Relaxed structures from a DFT study of Mg on B's site in free-standing monolayer h-BN

They can include metastable forms and reference structures, such as a clean host or a free molecule. Learned potentials proposed many of the starting structures, and made any amorphous part.

A slab (B80MgN81, charge +2, net moment 1 μB), relaxed in r2SCAN+rVV10:
162
Lattice="22.4948 0 0 -11.2474 19.4811 0 0 0 16" pbc="T T F"
N 2.5 10.101 6.947
N 5 10.101 6.949
B -1.25 10.822 6.944
B 1.25 10.822 6.94
B 3.75 10.822 6.943
N -1.25 12.266 6.933
N 1.25 12.266 6.93
N 3.75 12.266 6.942
B -2.5 12.987 6.942
B 0 12.987 6.928
B 2.5 12.987 6.935
N -2.5 14.431 6.947
N 0 14.431 6.928
N 2.501 14.431 6.941
B -1.25 15.152 6.938
B 1.25 15.152 6.935
N -1.25 16.596 6.945
N 1.25 16.596 6.942
B 0 17.317 6.943
B 7.502 0.001 7.029
B 9.999 0.001 6.964
B 12.497 0.001 6.964
B 14.993 0.002 7.032
N 7.497 1.444 7.032
N 9.997 1.444 6.969
N 12.498 1.444 6.971
N 14.998 1.444 7.038
B 8.748 2.165 6.993
B 11.248 2.165 6.966
B 13.747 2.165 6.997
N 8.748 3.608 6.988
N 11.248 3.608 6.967
N 13.747 3.608 6.991
B 7.499 4.329 7.007
B 9.998 4.329 6.97
B 12.497 4.329 6.971
B 14.996 4.329 7.013
N 4.999 5.77 7.033
N 7.498 5.771 6.987
N 9.998 5.772 6.965
N 12.497 5.772 6.966
N 14.997 5.772 6.992
N 17.496 5.77 7.043
B -3.752 6.496 7.042
B 3.753 6.496 7.032
B 6.25 6.493 6.992
B 8.748 6.493 6.969
B 11.248 6.494 6.962
B 13.747 6.493 6.972
B 16.246 6.493 7
N -3.75 7.937 6.993
N -1.25 7.936 7.008
N 1.25 7.936 7.004
N 3.75 7.937 6.984
N 6.249 7.936 6.968
N 8.748 7.936 6.963
N 11.248 7.937 6.965
N 13.747 7.936 6.967
N 16.246 7.936 6.976
B -5 8.658 6.973
B -2.501 8.658 6.982
B 0 8.658 6.986
B 2.501 8.658 6.976
B 5 8.658 6.963
B 7.499 8.658 6.962
B 9.998 8.658 6.967
B 12.497 8.658 6.97
B 14.996 8.658 6.969
N -4.999 10.101 6.959
N -2.5 10.101 6.954
N 0 10.1 6.952
N 7.499 10.101 6.965
N 9.998 10.101 6.984
N 12.497 10.101 6.988
N 14.996 10.101 6.973
B -6.249 10.821 6.969
B -3.749 10.822 6.952
B 6.249 10.822 6.96
B 8.749 10.822 6.989
B 11.248 10.822 7.006
B 13.746 10.822 6.995
N -6.249 12.265 6.987
N -3.75 12.266 6.951
N 6.249 12.265 6.977
N 8.75 12.267 7.029
N 13.745 12.267 7.035
B -7.498 12.983 7.034
B -4.999 12.986 6.977
B 5 12.986 6.967
B 7.498 12.983 7.025
N -5 14.43 7.001
N 5.001 14.431 6.992
B -3.749 15.152 6.98
B 3.75 15.152 6.973
N -3.75 16.596 6.998
N 3.75 16.596 6.994
B -2.498 17.317 6.972
B 2.499 17.318 6.969
N -2.499 18.76 6.982
N 0 18.76 6.951
N 2.499 18.76 6.981
B 6.25 2.166 7.086
B 16.245 2.167 7.095
N 6.248 3.607 7.057
N 16.247 3.607 7.067
B 5.001 4.329 7.087
B 17.494 4.329 7.098
N -2.502 5.775 7.099
N 0 5.773 7.127
N 2.502 5.775 7.09
B -1.253 6.497 7.075
B 1.253 6.497 7.07
N 11.248 12.266 7.058
B 9.999 12.985 7.085
B 12.496 12.985 7.088
N -7.497 14.426 7.089
N 7.497 14.426 7.083
B -6.247 15.147 7.066
B 6.248 15.148 7.06
N -6.247 16.594 7.119
N 6.248 16.594 7.117
B -4.994 17.317 7.064
B 4.995 17.318 7.063
N -4.995 18.76 7.085
N 4.995 18.76 7.088
B 5.014 0.003 7.191
B 17.481 0.003 7.199
N 4.997 1.444 7.185
N 17.497 1.444 7.196
N 3.75 3.605 7.187
N 18.745 3.606 7.199
B 2.51 4.34 7.195
B 19.985 4.341 7.204
N 10 14.431 7.188
N 12.495 14.431 7.19
B 8.744 15.137 7.193
B 13.752 15.137 7.195
B 3.75 2.165 7.274
B 18.745 2.165 7.286
N -1.258 3.625 7.329
N 1.259 3.625 7.323
B 0 4.344 7.268
B 11.248 15.151 7.278
N -8.737 16.578 7.321
N 8.737 16.578 7.322
B -7.485 17.309 7.262
B 7.485 17.309 7.264
N -7.478 18.758 7.319
N 7.478 18.758 7.326
N 2.499 1.442 7.483
N 19.996 1.442 7.493
N 11.248 16.595 7.487
B -1.264 2.205 7.567
B 1.265 2.205 7.562
B -9.97 17.283 7.561
B 9.97 17.283 7.564
B -8.705 19.473 7.559
B 8.706 19.473 7.567
N 0.001 1.629 7.965
N -9.835 18.666 7.962
N 9.836 18.665 7.968
Mg 0.003 -0.001 9.072

A slab (B80MgN81, charge +2, net moment 1 μB), relaxed in r2SCAN+rVV10:
162
Lattice="22.4948 0 0 -11.2474 19.4811 0 0 0 16" pbc="T T F"
B 9.998 0.001 6.944
B 12.497 0.001 6.943
N 9.997 1.444 6.948
N 12.498 1.444 6.947
B 11.247 2.165 6.937
N 11.247 3.608 6.93
B 9.998 4.329 6.937
B 12.497 4.329 6.934
N 9.998 5.772 6.927
N 12.497 5.772 6.923
B 8.748 6.493 6.939
B 11.248 6.493 6.92
B 13.747 6.493 6.933
N 8.748 7.936 6.935
N 11.247 7.937 6.927
N 13.747 7.936 6.929
N 16.246 7.935 6.941
B -5 8.658 6.935
B -2.5 8.657 6.943
B 2.501 8.658 6.949
B 5 8.658 6.945
B 7.499 8.658 6.942
B 9.998 8.658 6.941
B 12.497 8.658 6.937
B 14.996 8.658 6.934
N -5 10.101 6.917
N -2.5 10.1 6.899
N 0 10.099 6.895
N 2.5 10.1 6.905
N 5 10.101 6.926
N 14.995 10.102 6.946
B -6.249 10.822 6.94
B -3.75 10.822 6.902
B -1.25 10.822 6.882
B 1.25 10.822 6.885
B 3.75 10.822 6.909
B 6.249 10.822 6.948
N -3.751 12.266 6.903
N -1.25 12.265 6.866
N 1.25 12.265 6.868
N 3.751 12.266 6.91
B -2.5 12.987 6.885
B 0 12.987 6.863
B 2.5 12.987 6.89
N -2.501 14.431 6.9
N 0 14.431 6.869
N 2.501 14.431 6.904
B -1.25 15.153 6.888
B 1.25 15.152 6.89
N -1.251 16.596 6.907
N 1.251 16.596 6.908
B 0 17.317 6.909
N 0 18.76 6.924
B 7.502 0.001 7.041
B 14.993 0.001 7.039
N 7.496 1.444 7.043
N 14.999 1.444 7.04
B 8.747 2.165 6.983
B 13.748 2.165 6.98
N 8.747 3.607 6.97
N 13.748 3.607 6.965
B 7.499 4.329 7.001
B 14.997 4.329 6.994
N 4.999 5.77 7.042
N 7.498 5.771 6.971
N 14.997 5.771 6.962
N 17.496 5.769 7.033
B -3.752 6.496 7.03
B 3.752 6.496 7.038
B 6.249 6.493 6.984
B 16.246 6.492 6.974
N -3.75 7.936 6.961
N -1.25 7.934 6.981
N 1.25 7.934 6.984
N 3.75 7.936 6.97
N 6.249 7.935 6.951
B 0 8.657 6.951
N 7.499 10.102 6.954
N 9.998 10.102 6.974
N 12.497 10.102 6.971
B 8.749 10.823 6.989
B 11.248 10.822 7.004
B 13.746 10.823 6.983
N -6.25 12.265 6.97
N 6.25 12.265 6.978
N 13.745 12.267 7.045
B -7.498 12.983 7.041
B -5 12.986 6.95
B 5 12.986 6.958
B 7.498 12.983 7.047
N -5.001 14.431 6.99
N 5.001 14.431 6.996
B -3.75 15.152 6.957
B 3.75 15.152 6.962
N -3.751 16.596 6.991
N 3.751 16.596 6.994
B -2.499 17.317 6.953
B 2.499 17.317 6.955
N -2.5 18.76 6.972
N 2.5 18.76 6.972
B 6.25 2.166 7.114
B 16.246 2.166 7.108
N 6.248 3.607 7.075
N 16.247 3.607 7.068
B 5.001 4.329 7.113
B 17.494 4.329 7.105
N -2.502 5.775 7.105
N 0 5.773 7.146
N 2.502 5.775 7.111
B -1.253 6.496 7.074
B 1.253 6.496 7.078
N 8.75 12.267 7.05
N 11.247 12.266 7.081
B 9.999 12.985 7.12
B 12.496 12.985 7.118
N -7.497 14.426 7.117
N 7.497 14.426 7.123
B -6.247 15.148 7.085
B 6.247 15.147 7.09
B -4.995 17.317 7.085
B 4.995 17.317 7.087
N -4.995 18.76 7.117
N 4.995 18.76 7.116
B 5.015 0.003 7.243
B 17.48 0.003 7.241
N 4.998 1.444 7.237
N 17.497 1.444 7.232
N 3.75 3.606 7.235
N 18.745 3.606 7.228
B 2.511 4.341 7.239
B 19.984 4.341 7.233
N 9.999 14.43 7.243
N 12.496 14.43 7.241
B 8.743 15.136 7.249
B 13.752 15.136 7.245
N -6.248 16.594 7.155
N 6.247 16.594 7.158
B 3.751 2.165 7.334
B 18.744 2.165 7.329
B 0 4.346 7.311
B 11.248 15.15 7.34
B -7.483 17.308 7.32
B 7.483 17.308 7.321
N -1.259 3.628 7.377
N 1.259 3.628 7.379
N -8.735 16.577 7.387
N 8.735 16.577 7.389
N -7.476 18.758 7.385
N 7.476 18.758 7.384
N 2.501 1.444 7.555
N 19.994 1.444 7.551
B -1.265 2.208 7.627
B 1.265 2.208 7.629
N 11.248 16.594 7.559
B -9.968 17.282 7.634
B 9.968 17.282 7.634
B -8.703 19.473 7.632
B 8.703 19.473 7.63
N 0 1.634 8.032
N -9.833 18.665 8.037
N 9.833 18.665 8.035
Mg 0 0.002 9.137

A slab (B80MgN81, charge +1, net moment 2 μB), relaxed in r2SCAN+rVV10:
162
Lattice="22.4948 0 0 -11.2474 19.4811 0 0 0 16" pbc="T T F"
N 13.746 7.936 6.947
N 16.246 7.935 6.948
B 14.995 8.657 6.943
B 17.494 8.658 6.94
N -5 10.1 6.922
N -2.5 10.1 6.916
N 0 10.099 6.919
N 2.5 10.1 6.929
N 5 10.1 6.948
N 14.995 10.101 6.949
B -3.75 10.822 6.915
B -1.25 10.822 6.908
B 1.251 10.822 6.914
B 3.75 10.822 6.935
B 16.245 10.821 6.942
N -3.751 12.266 6.917
N -1.25 12.265 6.897
N 1.25 12.265 6.904
N 3.751 12.266 6.939
B -2.5 12.987 6.91
B 0 12.987 6.9
B 2.5 12.987 6.925
N -2.501 14.431 6.926
N 0 14.431 6.91
N 2.501 14.431 6.942
B -1.25 15.153 6.924
B 1.25 15.153 6.932
N -1.25 16.596 6.947
B 9.999 0.002 6.989
B 12.496 0.002 6.991
N 9.997 1.444 6.997
N 12.498 1.444 6.995
B 8.749 2.166 7.025
B 11.248 2.166 6.987
B 13.746 2.166 7.02
N 8.748 3.608 7.012
N 11.248 3.608 6.979
N 13.748 3.608 7.002
B 7.5 4.33 7.035
B 9.998 4.33 6.982
B 12.497 4.33 6.976
B 14.995 4.33 7.019
N 7.498 5.771 7.003
N 9.998 5.772 6.967
N 12.497 5.772 6.959
N 14.997 5.771 6.983
N 17.496 5.769 7.035
B 3.754 6.497 7.047
B 6.25 6.493 7.008
B 8.749 6.493 6.974
B 11.248 6.493 6.956
B 13.746 6.493 6.958
B 16.245 6.493 6.984
B 18.742 6.496 7.027
N -3.75 7.935 6.963
N -1.25 7.934 6.983
N 1.25 7.934 6.99
N 3.751 7.936 6.984
N 6.249 7.935 6.974
N 8.749 7.936 6.965
N 11.248 7.937 6.955
B -2.501 8.658 6.95
B 0 8.658 6.961
B 2.502 8.658 6.964
B 5.001 8.658 6.965
B 7.5 8.657 6.967
B 9.998 8.657 6.966
B 12.497 8.657 6.956
N 7.5 10.101 6.975
N 9.998 10.102 6.992
N 12.496 10.102 6.981
B 6.25 10.821 6.97
B 8.749 10.821 7.006
B 11.247 10.821 7.015
B 13.746 10.822 6.986
N -6.25 12.265 6.969
N 6.25 12.265 6.997
N 13.744 12.267 7.041
B -5 12.986 6.956
B 4.999 12.985 6.982
B 14.997 12.982 7.036
N -5.001 14.431 6.994
N 5.001 14.43 7.019
B -3.749 15.152 6.974
B 3.749 15.151 6.994
N -3.751 16.596 7.009
N 1.25 16.596 6.954
N 3.75 16.596 7.025
B -2.498 17.318 6.985
B 0 17.318 6.955
B 2.498 17.318 6.995
N -2.499 18.761 7.008
N 0 18.761 6.973
N 2.499 18.76 7.014
B 7.504 0.002 7.068
B 14.991 0.002 7.071
N 7.497 1.444 7.075
N 14.999 1.444 7.07
B 6.251 2.167 7.137
B 16.245 2.167 7.127
N 6.248 3.607 7.101
N 16.247 3.607 7.084
B 5.002 4.329 7.128
B 17.493 4.329 7.109
N -2.502 5.775 7.094
N 0 5.773 7.134
N 2.503 5.775 7.109
N 4.999 5.769 7.058
B -1.253 6.497 7.066
B 1.254 6.497 7.074
N 8.75 12.267 7.061
N 11.247 12.266 7.084
B 7.497 12.982 7.06
B 9.999 12.984 7.125
B 12.496 12.985 7.115
N -7.497 14.426 7.108
N 7.497 14.425 7.13
B -6.247 15.147 7.081
B 6.247 15.146 7.103
B -4.993 17.318 7.094
B 4.993 17.317 7.107
N -4.994 18.761 7.129
N 4.994 18.76 7.135
B 5.017 0.003 7.249
B 17.479 0.003 7.249
N 17.497 1.444 7.242
N 3.75 3.606 7.242
N 18.745 3.605 7.226
B 2.511 4.342 7.235
B 19.984 4.342 7.222
N 10 14.43 7.245
N 12.495 14.43 7.236
B 8.742 15.135 7.249
B 13.753 15.135 7.236
N -6.248 16.594 7.152
N 6.247 16.594 7.168
N 4.998 1.444 7.251
B 3.75 2.165 7.345
B 18.745 2.165 7.334
B 0 4.346 7.297
B 11.248 15.15 7.341
B -7.483 17.307 7.313
B 7.483 17.307 7.321
N -1.26 3.628 7.362
N 1.26 3.629 7.368
N -8.735 16.575 7.376
N 8.735 16.575 7.384
N -7.475 18.757 7.381
N 7.475 18.758 7.382
N 2.5 1.444 7.566
N 19.995 1.444 7.56
B -1.263 2.212 7.629
B 1.263 2.211 7.633
N 11.248 16.593 7.567
B -9.964 17.281 7.638
B 9.966 17.281 7.64
B -8.701 19.47 7.639
B 8.702 19.471 7.636
N -0.001 1.645 8.038
N -9.825 18.659 8.043
N 9.826 18.661 8.041
Mg 0.001 0.004 9.103

A slab (B80MgN81, net moment 1 μB), relaxed in r2SCAN+rVV10:
162
Lattice="22.4948 0 0 -11.2474 19.4811 0 0 0 16" pbc="T T F"
B 10 0 6.943
N 2.497 10.099 6.942
N 4.999 10.102 6.939
B 3.748 10.822 6.929
N 1.246 12.263 6.926
N 3.747 12.264 6.918
B -0.004 12.985 6.942
B 2.497 12.985 6.913
N -0.004 14.428 6.923
N 2.496 14.428 6.909
B -1.253 15.15 6.947
B 1.247 15.15 6.91
B 3.747 15.15 6.942
N -1.253 16.594 6.934
N 1.247 16.594 6.913
B -0.001 17.316 6.921
B 2.498 17.316 6.946
N 0.001 18.759 6.93
B 7.504 0.001 7.008
B 12.499 0 6.963
N 7.501 1.445 7
N 10.001 1.444 6.954
N 12.501 1.443 6.995
B 8.752 2.166 6.971
B 11.252 2.165 6.981
N 6.253 3.61 7.027
N 8.752 3.61 6.975
N 11.252 3.609 7.008
B 7.503 4.332 6.988
B 10.003 4.331 6.995
N 5.002 5.774 7.007
N 7.502 5.775 6.978
N 10.002 5.774 7.014
B 3.753 6.497 7.016
B 6.252 6.496 6.977
B 8.752 6.497 6.998
N 1.248 7.933 7.032
N 3.75 7.938 6.969
N 6.251 7.939 6.962
N 8.751 7.94 7.013
B -0.003 8.655 7.047
B 2.498 8.656 6.977
B 5.001 8.66 6.952
B 7.502 8.662 6.989
N -0.003 10.097 6.999
N 7.501 10.105 7.004
B -1.253 10.82 7.021
B 1.247 10.82 6.952
B 6.25 10.824 6.972
N -1.254 12.263 6.987
N 6.248 12.265 6.986
B -2.503 12.985 7.018
B 4.998 12.986 6.952
N -2.504 14.429 6.994
N 4.995 14.428 6.969
B -3.753 15.151 7.04
N -3.752 16.594 7.023
N 3.745 16.593 6.966
B -2.501 17.316 6.968
N -2.497 18.759 6.96
N 2.499 18.759 6.978
N 15.001 1.441 7.115
B 6.253 2.168 7.059
B 13.753 2.163 7.067
N 13.751 3.607 7.102
B 5.004 4.331 7.063
B 12.502 4.329 7.064
N 2.504 5.778 7.091
N 12.5 5.773 7.092
B 1.25 6.492 7.104
B 11.251 6.496 7.064
B 13.749 6.493 7.144
N -1.251 7.933 7.114
N 11.249 7.939 7.095
B -2.501 8.655 7.124
B 10 8.663 7.07
B 12.498 8.661 7.147
N -2.502 10.098 7.08
N 9.999 10.105 7.109
B -3.752 10.821 7.104
B 8.75 10.829 7.076
N -3.752 12.264 7.078
N 8.749 12.271 7.124
B -5.002 12.987 7.121
B 7.497 12.988 7.071
N -5.003 14.43 7.108
N 7.493 14.426 7.119
B 6.244 15.149 7.066
N 6.237 16.588 7.129
B -4.999 17.316 7.095
B 4.994 17.314 7.062
N -4.99 18.76 7.081
N 4.992 18.757 7.112
B 3.749 19.479 7.063
B 5.018 0.004 7.196
N 5.007 1.447 7.172
B 16.253 2.158 7.232
N 3.757 3.611 7.175
N 16.249 3.603 7.242
B 2.513 4.342 7.203
B 15.001 4.325 7.173
N 0 5.769 7.198
N 14.999 5.77 7.18
N 17.498 5.765 7.248
B -1.252 6.491 7.189
B 16.249 6.489 7.208
B 18.745 6.49 7.229
N -3.75 7.934 7.177
N 13.747 7.937 7.163
N 16.247 7.934 7.194
B -5 8.656 7.176
B 14.997 8.658 7.185
N -5.001 10.1 7.154
N 12.496 10.104 7.185
N 14.995 10.103 7.195
B -6.25 10.823 7.176
B 11.246 10.828 7.18
B 13.744 10.827 7.211
N -6.251 12.266 7.175
B 9.996 12.997 7.241
B 14.993 12.989 7.229
B -6.252 15.151 7.184
N -6.25 16.595 7.191
N 17.497 1.437 7.349
B 3.757 2.168 7.276
B 0.001 4.333 7.344
B 17.5 4.318 7.294
N -2.5 5.769 7.26
N 11.245 12.271 7.25
N 13.742 12.272 7.251
B 12.49 12.997 7.299
N -7.501 14.431 7.257
B 8.735 15.148 7.291
B -7.494 17.314 7.339
B 7.477 17.304 7.337
B 6.238 19.471 7.284
N 1.27 3.634 7.364
N 18.749 3.595 7.396
B 19.992 4.327 7.37
N 9.993 14.436 7.358
N 12.488 14.441 7.401
B 13.744 15.15 7.37
N 8.717 16.571 7.434
N 7.461 18.745 7.43
N -7.464 18.763 7.358
N 2.52 1.454 7.508
B 18.755 2.143 7.494
N -1.253 3.613 7.454
B 11.235 15.172 7.502
N -8.744 16.589 7.452
B 2.557 -0.001 7.62
B 1.28 2.211 7.616
N 19.992 1.421 7.749
B -1.256 2.178 7.725
B -9.985 17.307 7.733
N 11.228 16.606 7.758
B 9.906 17.296 7.864
B 8.682 19.412 7.86
N 0.044 1.634 8.029
N -9.807 18.703 8.038
N 9.744 18.616 8.343
Mg 0.006 0.002 9.091

A slab (B80MgN81, charge +1, net moment 2 μB), relaxed in HSE06:
162
Lattice="22.4557 0 0 -11.2278 19.4472 0 0 0 16" pbc="T T F"
N 2.495 10.082 6.938
N 4.99 10.083 6.938
B 1.247 10.804 6.936
B 3.743 10.803 6.934
N -1.249 12.244 6.942
N 1.247 12.244 6.927
N 3.743 12.244 6.939
B -0.001 12.965 6.933
B 2.494 12.964 6.936
N -0.001 14.406 6.939
B 1.246 15.126 6.948
B 9.981 0.002 6.987
B 12.473 0.002 6.994
N 7.483 1.442 7.046
N 9.979 1.442 6.989
N 12.475 1.442 7
B 8.733 2.163 7.005
B 11.227 2.162 6.987
B 13.72 2.163 7.028
N 8.731 3.602 6.992
N 11.227 3.602 6.983
N 13.722 3.602 7.022
B 7.487 4.323 7.005
B 9.98 4.323 6.977
B 12.473 4.323 6.994
B 14.966 4.323 7.047
N 4.989 5.76 7.025
N 7.484 5.761 6.978
N 9.979 5.762 6.967
N 12.474 5.762 6.986
N 14.969 5.762 7.026
B 3.746 6.486 7.026
B 6.239 6.482 6.981
B 8.733 6.482 6.963
B 11.227 6.482 6.972
B 13.72 6.482 6.999
B 16.214 6.483 7.036
N -3.745 7.923 7.022
N -1.249 7.921 7.025
N 1.247 7.921 7.005
N 3.743 7.922 6.973
N 6.237 7.922 6.954
N 8.732 7.922 6.956
N 11.227 7.923 6.973
N 13.721 7.922 6.994
N 16.216 7.922 7.011
B -2.498 8.644 7.004
B -0.001 8.644 6.992
B 2.496 8.644 6.968
B 4.991 8.643 6.951
B 7.486 8.642 6.952
B 9.98 8.642 6.969
B 12.474 8.642 6.988
B 14.968 8.642 7
B 17.462 8.643 7.005
N -4.992 10.083 6.99
N -2.497 10.083 6.972
N -0.001 10.082 6.953
N 7.486 10.084 6.959
N 9.98 10.084 6.989
N 12.474 10.084 7.007
N 14.968 10.083 7.005
B -3.745 10.803 6.976
B -1.249 10.804 6.953
B 6.238 10.802 6.954
B 8.733 10.802 6.991
B 11.227 10.801 7.02
B 13.721 10.801 7.022
B 16.216 10.801 7.002
N -6.239 12.243 7.02
N -3.745 12.244 6.975
N 6.238 12.244 6.979
N 8.734 12.245 7.037
B -4.991 12.962 7.007
B -2.496 12.964 6.959
B 4.989 12.963 6.971
B 7.483 12.959 7.034
N -4.993 14.405 7.033
N -2.497 14.406 6.967
N 2.496 14.406 6.951
N 4.991 14.406 7.007
B -3.742 15.125 7.007
B -1.248 15.126 6.955
B 3.741 15.125 6.991
N -3.744 16.567 7.027
N -1.249 16.567 6.966
N 1.247 16.567 6.964
N 3.743 16.567 7.021
B -2.494 17.287 6.997
B -0.001 17.287 6.966
B 2.492 17.288 6.997
N -2.496 18.728 7.005
N -0.001 18.728 6.977
N 2.494 18.728 7.014
B 7.49 0.002 7.05
B 14.963 0.002 7.067
N 14.97 1.442 7.073
B 6.24 2.164 7.094
B 16.213 2.164 7.129
N 6.236 3.601 7.058
N 16.216 3.602 7.103
B 4.994 4.323 7.084
B 17.459 4.323 7.131
N -2.499 5.765 7.127
N -0.001 5.763 7.145
N 2.497 5.764 7.093
N 17.464 5.76 7.079
B -1.252 6.487 7.097
B 1.25 6.487 7.078
B 18.706 6.487 7.073
N 11.227 12.244 7.074
N 13.72 12.245 7.063
B 9.98 12.96 7.099
B 12.473 12.959 7.111
B 14.97 12.958 7.065
N -7.485 14.401 7.123
N 7.484 14.401 7.101
B -6.236 15.12 7.101
B 6.234 15.12 7.083
N 6.236 16.566 7.147
B -4.985 17.287 7.095
B 4.983 17.287 7.095
N -4.987 18.728 7.111
N 4.985 18.728 7.124
B 5.008 0.004 7.21
B 17.446 0.004 7.228
N 4.988 1.442 7.195
N 17.465 1.442 7.225
N 3.742 3.599 7.188
N 18.711 3.6 7.226
B 2.507 4.335 7.2
B 19.946 4.336 7.23
N 9.981 14.405 7.201
N 12.473 14.405 7.209
B 8.726 15.107 7.21
B 13.727 15.107 7.221
N -6.238 16.565 7.153
B 3.746 2.164 7.275
B 18.707 2.164 7.305
N 1.256 3.619 7.336
B -0.001 4.339 7.285
B 11.227 15.12 7.287
N -8.723 16.549 7.345
N 8.721 16.549 7.343
B -7.471 17.277 7.288
B 7.469 17.277 7.289
N -7.466 18.726 7.339
N -1.257 3.619 7.35
N 7.464 18.726 7.351
N 2.494 1.441 7.477
N 19.96 1.44 7.497
N 11.227 16.566 7.486
B -1.268 2.203 7.57
B 1.268 2.204 7.559
B -9.955 17.247 7.563
B 9.952 17.247 7.565
B -8.686 19.444 7.559
B 8.685 19.443 7.572
N 0.001 1.622 7.964
N -9.824 18.637 7.959
N 9.824 18.635 7.966
Mg 0.002 0 9.073

A slab (B80MgN81, charge +1), relaxed in HSE06:
162
Lattice="22.4557 0 0 -11.2278 19.4472 0 0 0 16" pbc="T T F"
N 12.477 5.761 6.946
B 11.229 6.482 6.949
N -4.991 10.084 6.948
N -2.496 10.083 6.95
B -3.744 10.805 6.943
B -1.248 10.805 6.944
N -3.744 12.245 6.941
N -1.248 12.244 6.93
N 1.248 12.244 6.94
B -2.496 12.966 6.934
B -0.001 12.965 6.931
N -2.497 14.406 6.939
N 0 14.406 6.93
B -1.249 15.126 6.934
B 1.246 15.126 6.943
N -1.249 16.567 6.941
N 1.248 16.567 6.948
B -0.002 17.287 6.942
N 0 18.728 6.947
B 7.487 0.002 7.029
B 9.98 0.001 6.959
B 12.473 0.001 6.959
B 14.963 0.001 7.029
N 7.483 1.442 7.037
N 9.98 1.441 6.963
N 12.477 1.441 6.958
N 14.974 1.441 7.022
B 8.733 2.162 6.992
B 11.227 2.162 6.953
B 13.722 2.162 6.978
N 8.733 3.602 6.987
N 11.229 3.601 6.95
N 13.725 3.601 6.967
N 16.221 3.599 7.039
B 7.489 4.323 7.018
B 9.982 4.322 6.961
B 12.475 4.322 6.951
B 14.969 4.322 6.987
N 7.487 5.762 6.998
N 9.982 5.761 6.957
N 14.972 5.76 6.968
N 17.467 5.758 7.023
B -3.747 6.488 7.03
B 6.243 6.483 7.014
B 8.736 6.482 6.971
B 13.723 6.482 6.951
B 16.216 6.483 6.979
N -3.743 7.923 6.983
N -1.247 7.922 7.017
N 1.25 7.923 7.03
N 3.746 7.925 7.014
N 6.24 7.922 6.99
N 8.735 7.922 6.97
N 11.229 7.922 6.957
N 13.724 7.922 6.951
N 16.218 7.921 6.959
B -4.993 8.645 6.96
B -2.497 8.646 6.98
B 0.001 8.646 7.001
B 2.499 8.646 7.002
B 4.995 8.644 6.99
B 7.488 8.641 6.979
B 9.982 8.641 6.971
B 12.476 8.642 6.961
B 14.969 8.643 6.954
N 0 10.083 6.96
N 2.496 10.083 6.969
N 4.992 10.083 6.977
N 7.487 10.082 6.989
N 9.982 10.082 6.998
N 12.475 10.083 6.987
N 14.969 10.084 6.963
B -6.239 10.804 6.96
B 1.248 10.805 6.954
B 3.744 10.803 6.968
B 6.239 10.8 6.99
B 8.735 10.799 7.014
B 11.229 10.801 7.018
B 13.722 10.803 6.992
N -6.24 12.245 6.978
N 3.743 12.244 6.968
N 6.238 12.241 7.013
N 13.72 12.246 7.037
B -7.486 12.962 7.029
B -4.992 12.965 6.967
B 2.495 12.964 6.954
B 4.99 12.96 7.001
N -4.993 14.406 6.991
N 2.496 14.405 6.959
N 4.991 14.403 7.028
B -3.744 15.126 6.971
B 3.741 15.123 6.999
N -3.745 16.568 6.991
N 3.743 16.566 7.015
B -2.496 17.288 6.967
B 2.492 17.287 6.979
N -2.496 18.728 6.978
N 2.495 18.728 6.982
B 6.24 2.163 7.104
B 16.216 2.163 7.071
N 6.239 3.602 7.081
B 4.998 4.324 7.122
B 17.463 4.322 7.072
N -2.497 5.766 7.098
N 2.502 5.771 7.134
N 4.993 5.762 7.066
B -1.25 6.49 7.087
B 1.255 6.491 7.105
B 3.752 6.49 7.068
N 8.734 12.242 7.065
N 11.228 12.243 7.08
B 7.484 12.953 7.067
B 9.982 12.956 7.121
B 12.475 12.962 7.104
N -7.487 14.404 7.084
N 7.481 14.395 7.133
B -6.238 15.124 7.06
B 6.234 15.114 7.103
N -6.238 16.566 7.114
B -4.989 17.287 7.06
B 4.982 17.284 7.086
N -4.989 18.729 7.084
N 4.986 18.726 7.097
B 5 0.001 7.197
B 17.444 0.002 7.197
N 4.989 1.444 7.208
N 17.472 1.439 7.173
N 3.747 3.603 7.234
N 18.717 3.596 7.173
B 2.517 4.343 7.245
B 19.948 4.339 7.197
N 0.002 5.766 7.155
N 9.98 14.401 7.233
N 12.472 14.405 7.208
B -8.729 15.116 7.197
B 8.725 15.096 7.244
N 6.236 16.562 7.154
B 3.749 2.163 7.314
B 18.712 2.161 7.254
N -1.255 3.623 7.339
B 0.006 4.346 7.299
B 11.229 15.119 7.314
N -8.725 16.553 7.319
B -7.476 17.281 7.256
B 7.467 17.269 7.299
N -7.47 18.727 7.32
N 7.463 18.722 7.339
N 1.263 3.629 7.375
N 8.716 16.539 7.375
N 2.498 1.444 7.527
N 19.971 1.435 7.467
N 11.226 16.561 7.527
B -1.27 2.213 7.562
B 1.291 2.216 7.6
B 9.954 17.221 7.6
B -9.945 17.273 7.579
B -8.703 19.423 7.58
B 8.676 19.44 7.562
N -9.863 18.659 7.912
N 0.001 1.662 8.017
N 9.788 18.614 8.018
Mg -11.187 19.424 9.07
